Relaxed surfaces of InPbCaNaSe4 (Imma)

Miller indices refer to the conventional cell with roughly a = 8.5 Å, b = 8.2 Å, c = 11.8 Å. A slab's termination, or an adsorbate's site, needn't be the most stable one. Unless it was free, the lattice is the bulk crystal's, which may come from another functional.

A (110) slab (4 Ca, 4 In, 4 Na, 4 Pb and 16 Se atoms), relaxed in r2SCAN with the first 16 atoms held:
32
Lattice="8.3167 0 0 0.1677 8.315 0 0 0 24.1374" pbc="T T F"
Se 6.325 6.183 10.48
Pb 0.029 0.028 10.584
Ca 4.187 0.028 10.584
Se 6.18 2.204 10.608
Na 0.113 4.186 10.584
In 4.271 4.186 10.584
Se 2.363 6.168 10.559
Se 2.217 2.189 10.688
Se 4.203 4.135 13.45
Se 4.108 0.173 13.529
In 2.164 2.121 13.554
Ca 6.323 2.121 13.554
Se 0.221 4.069 13.578
Na 2.248 6.279 13.554
Pb 6.407 6.279 13.554
Se 0.126 0.108 13.658
Se 8.264 4.415 7.251
Se 4.521 8.078 7.452
Na 6.283 2.096 7.605
Pb 2.004 2.355 7.745
Ca 2.252 6.263 7.684
Se 8.478 8.278 7.655
Se 4.259 4.158 7.842
In 6.502 6.382 7.844
Se 2.193 2.133 16.295
In 8.408 8.25 16.294
Pb 4.04 4.351 16.392
Na 4.213 0.067 16.532
Ca 0.129 4.182 16.453
Se 6.473 6.312 16.482
Se 6.585 1.95 16.686
Se 2.023 6.449 16.887

A (001) slab (4 Ca, 4 In, 4 Na, 4 Pb and 16 Se atoms), relaxed in r2SCAN with the first 16 atoms held:
32
Lattice="8.3715 0 0 0 8.4287 0 0 0 23.9224" pbc="T T F"
Pb 0 0 10.58
Pb 4.186 0 10.58
Se 2.093 2.255 10.591
Se 6.279 2.255 10.568
In 0 4.214 10.58
In 4.186 4.214 10.58
Se 2.093 6.174 10.591
Se 6.279 6.174 10.568
Se 4.22 4.214 13.331
Se 8.337 4.214 13.331
Na 2.093 2.107 13.49
Ca 6.279 2.107 13.49
Na 2.093 6.322 13.49
Ca 6.279 6.322 13.49
Se 4.22 0 13.65
Se 8.337 0 13.65
Se 0.068 0 7.735
Se 4.118 0 7.735
Na 6.279 2.097 7.656
Na 6.279 6.332 7.656
Ca 2.093 2.11 7.754
Ca 2.093 6.319 7.754
Se 0.036 4.214 7.885
Se 4.15 4.214 7.885
In 0.082 0 16.198
In 4.104 0 16.198
Pb 0.006 4.214 16.227
Pb 4.179 4.214 16.227
Se 6.279 1.919 16.581
Se 6.279 6.51 16.581
Se 2.093 1.873 16.731
Se 2.093 6.556 16.731

A (100) slab (6 Ca, 6 In, 6 Na, 6 Pb and 24 Se atoms), relaxed in r2SCAN:
48
Lattice="8.3715 0 0 0 11.6424 0 0 0 27.6631" pbc="T T F"
Se 0.109 2.487 7.352
Se 8.263 9.156 7.352
Pb 0 5.821 7.594
In 0 0 8.01
Ca 1.907 2.891 9.629
Na 6.42 2.889 9.582
Se 1.951 5.817 9.57
Se 6.421 5.825 9.57
Na 1.952 8.753 9.582
Ca 6.464 8.752 9.629
Se 2.126 0.006 9.694
Se 6.245 11.636 9.694
Se 4.135 3.123 11.542
Se 4.236 8.52 11.542
In 0 5.821 11.56
Pb 0 0 11.72
Pb 4.186 0 11.785
Se 0.017 3.057 11.766
In 4.186 5.821 11.825
Se 8.355 8.586 11.766
Se 2.108 5.832 13.55
Se 6.264 5.811 13.55
Ca 2.114 2.911 13.832
Na 6.249 2.911 13.832
Na 2.122 8.732 13.832
Ca 6.257 8.732 13.832
Se 6.264 0.011 14.113
Se 2.108 11.632 14.113
In 4.186 0 15.838
Se 0.017 2.765 15.897
Pb 0 5.821 15.943
Pb 4.186 5.821 15.878
Se 8.355 8.878 15.897
In 0 0 16.103
Se 4.135 2.698 16.121
Se 4.236 8.944 16.121
Ca 1.907 2.93 18.034
Se 2.126 5.815 17.969
Se 6.245 5.828 17.969
Ca 6.464 8.712 18.034
Se 1.951 0.004 18.093
Na 6.42 2.932 18.081
Na 1.952 8.71 18.081
Se 6.421 11.638 18.093
In 0 5.821 19.653
Pb 0 0 20.069
Se 0.109 3.335 20.311
Se 8.263 8.308 20.311

A (010) slab (6 Ca, 6 In, 6 Na, 6 Pb and 24 Se atoms), relaxed in r2SCAN with the first 24 atoms held:
48
Lattice="8.4287 0 0 0 11.6424 0 0 0 27.6462" pbc="T T F"
In 0 0 11.73
Pb 4.214 0 11.73
Pb 0 5.821 11.73
In 4.214 5.821 11.73
Se 4.214 8.573 11.696
Se 0 8.891 11.696
Se 0 2.751 11.765
Se 4.214 3.07 11.765
Ca 2.107 2.911 13.823
Ca 6.322 2.911 13.823
Se 2.255 5.833 13.823
Se 6.174 5.833 13.823
Na 2.107 8.732 13.823
Na 6.322 8.732 13.823
Se 1.96 11.631 13.823
Se 6.469 11.631 13.823
In 0 0 15.916
Pb 4.214 0 15.916
Se 0 2.751 15.881
Se 4.214 3.07 15.881
Pb 0 5.821 15.916
In 4.214 5.821 15.916
Se 4.214 8.573 15.95
Se 0 8.891 15.95
Se 0 2.526 7.237
Se 0 9.225 7.467
Pb 0 5.305 7.784
In 0 0.075 8.056
Se 2.152 5.853 9.586
Se 6.277 5.853 9.586
Na 2.048 2.903 9.676
Na 6.38 2.903 9.676
Ca 1.963 8.77 9.665
Ca 6.466 8.77 9.665
Se 2.039 0.029 9.785
Se 6.389 0.029 9.785
Se 2.039 0.029 17.861
Se 6.389 0.029 17.861
Na 2.048 2.903 17.97
Na 6.38 2.903 17.97
Ca 1.963 8.77 17.981
Ca 6.466 8.77 17.981
Se 2.152 5.853 18.06
Se 6.277 5.853 18.06
In 0 0.075 19.59
Pb 0 5.305 19.862
Se 0 9.225 20.179
Se 0 2.526 20.409
